Relaxed structures: I41/amd Sn(100) on C2/m NbTe2(20-1)

6 cells of Sn(100) on 3 of NbTe2(20-1), with [013] along [010]; the film is strained by +0.6% and −4.3% in the plane and +2.0% along its normal. The learned potential PET-MAD placed the film on the substrate, for up to three pairs of terminations. DFT then relaxed up to 6 Å on each side of the interface, with the rest of the substrate held and the rest of the film rigid, and the same atoms of each slab alone.

The interface (Nb18Sn48Te36), relaxed in r2SCAN+rVV10:
102
Lattice="-11.0349 0 0 -5.5174 -9.7356 0 0 0 35.84" pbc="T T F"
Te -9.196 -1.142 6.617
Te -5.518 -1.142 6.617
Te -1.839 -1.142 6.617
Te -11.04 -4.24 6.655
Te -7.362 -4.24 6.655
Te -3.683 -4.24 6.655
Te -12.878 -7.592 7.142
Te -9.199 -7.592 7.142
Te -5.521 -7.592 7.142
Nb -11.033 -0.468 8.534
Nb -7.354 -0.468 8.534
Nb -3.676 -0.468 8.534
Nb -9.202 -3.236 8.581
Nb -5.524 -3.236 8.581
Nb -1.845 -3.236 8.581
Nb -11.038 -6.013 8.653
Nb -7.36 -6.013 8.653
Nb -3.682 -6.013 8.653
Te -14.717 -8.621 10.008
Te -11.039 -8.621 10.008
Te -7.361 -8.621 10.008
Te -11.038 -2.27 10.5
Te -7.36 -2.27 10.5
Te -3.682 -2.27 10.5
Te -12.877 -5.327 10.557
Te -9.198 -5.327 10.557
Te -5.52 -5.327 10.557
Te -12.871 -7.797 13.299
Te -9.238 -7.801 13.312
Te -5.5 -7.791 13.329
Te -9.165 -1.145 13.338
Te -5.551 -1.147 13.327
Te -1.843 -1.075 13.472
Te -7.386 -4.497 13.829
Te -11.053 -4.506 13.882
Te -3.68 -4.484 13.861
Nb -14.677 -7.055 15.221
Nb -11.071 -7.066 15.242
Nb -7.391 -7.069 15.203
Nb -9.182 -2.92 15.349
Nb -5.556 -2.931 15.332
Nb -10.843 -0.142 15.296
Nb -7.353 -0.116 15.295
Nb -3.906 -0.108 15.293
Nb -1.809 -2.912 15.371
Te -12.891 -5.506 16.821
Te -9.179 -5.507 16.795
Te -5.524 -5.477 16.756
Te -7.375 -8.892 17.125
Te -14.695 -8.813 17.249
Te -3.704 -2.203 17.232
Te -11.082 -8.821 17.271
Te -11.012 -2.185 17.27
Te -7.371 -2.208 17.259
Sn -8.498 -6.012 20.044
Sn -13.644 -5.987 20.094
Sn -5.565 -4.641 20.105
Sn -13.94 -9.287 20.448
Sn -8.188 -9.253 20.423
Sn -11.095 -7.793 20.426
Sn -5.537 -7.66 20.434
Sn -11.056 -4.345 20.435
Sn -2.914 -2.779 20.421
Sn -11.077 -1.288 20.419
Sn -8.168 -2.759 20.458
Sn -5.528 -1.127 20.458
Sn -13.862 -6.048 23.206
Sn -8.274 -6.048 23.189
Sn -5.556 -4.403 23.223
Sn -11.083 -4.454 23.348
Sn -13.762 -9.288 23.384
Sn -8.368 -9.303 23.364
Sn -5.553 -7.703 23.354
Sn -11.057 -7.607 23.374
Sn -8.367 -2.82 23.386
Sn -2.75 -2.799 23.373
Sn -5.56 -1.23 23.363
Sn -11.055 -1.115 23.372
Sn -13.938 -9.37 26.311
Sn -8.195 -9.215 26.313
Sn -11.18 -7.747 26.311
Sn -5.436 -7.593 26.313
Sn -8.421 -6.125 26.311
Sn -13.713 -5.97 26.313
Sn -5.662 -4.502 26.311
Sn -10.954 -4.348 26.313
Sn -2.904 -2.88 26.311
Sn -8.195 -2.725 26.313
Sn -11.18 -1.257 26.311
Sn -5.436 -1.102 26.313
Sn -8.403 -9.346 29.302
Sn -13.736 -9.218 29.295
Sn -5.644 -7.724 29.302
Sn -10.977 -7.596 29.295
Sn -13.92 -6.101 29.302
Sn -8.218 -5.973 29.295
Sn -11.162 -4.479 29.302
Sn -5.459 -4.351 29.295
Sn -8.403 -2.856 29.302
Sn -2.701 -2.728 29.295
Sn -5.644 -1.233 29.302
Sn -10.977 -1.105 29.295

The strained slab of I41/amd Sn(100) alone (Sn48), relaxed in r2SCAN+rVV10:
48
Lattice="-11.0349 0 0 -5.5174 -9.7356 0 0 0 22.4" pbc="T T F"
Sn -13.832 -9.273 6.787
Sn -8.24 -9.201 6.787
Sn -11.073 -7.651 6.786
Sn -5.481 -7.579 6.786
Sn -13.757 -5.956 6.786
Sn -8.315 -6.027 6.786
Sn -5.556 -4.405 6.786
Sn -10.999 -4.334 6.786
Sn -2.797 -2.782 6.786
Sn -8.24 -2.711 6.787
Sn -11.073 -1.16 6.787
Sn -5.481 -1.089 6.787
Sn -13.792 -9.229 9.712
Sn -8.282 -9.246 9.713
Sn -11.033 -7.607 9.712
Sn -5.524 -7.623 9.712
Sn -13.8 -6.001 9.712
Sn -8.275 -5.984 9.712
Sn -11.041 -4.378 9.712
Sn -5.516 -4.361 9.712
Sn -8.282 -2.756 9.713
Sn -2.757 -2.739 9.712
Sn -11.033 -1.116 9.712
Sn -5.524 -1.133 9.713
Sn -13.907 -9.318 12.682
Sn -8.164 -9.163 12.683
Sn -11.149 -7.696 12.682
Sn -5.405 -7.541 12.683
Sn -8.39 -6.073 12.682
Sn -13.682 -5.918 12.683
Sn -5.631 -4.45 12.682
Sn -10.923 -4.295 12.683
Sn -2.873 -2.828 12.682
Sn -8.164 -2.673 12.683
Sn -11.149 -1.205 12.682
Sn -5.405 -1.05 12.683
Sn -8.372 -9.294 15.672
Sn -13.704 -9.166 15.665
Sn -5.613 -7.672 15.672
Sn -10.946 -7.544 15.665
Sn -13.889 -6.049 15.672
Sn -8.187 -5.921 15.665
Sn -11.131 -4.427 15.672
Sn -5.428 -4.298 15.665
Sn -8.372 -2.804 15.672
Sn -2.67 -2.676 15.665
Sn -5.613 -1.181 15.672
Sn -10.946 -1.053 15.665
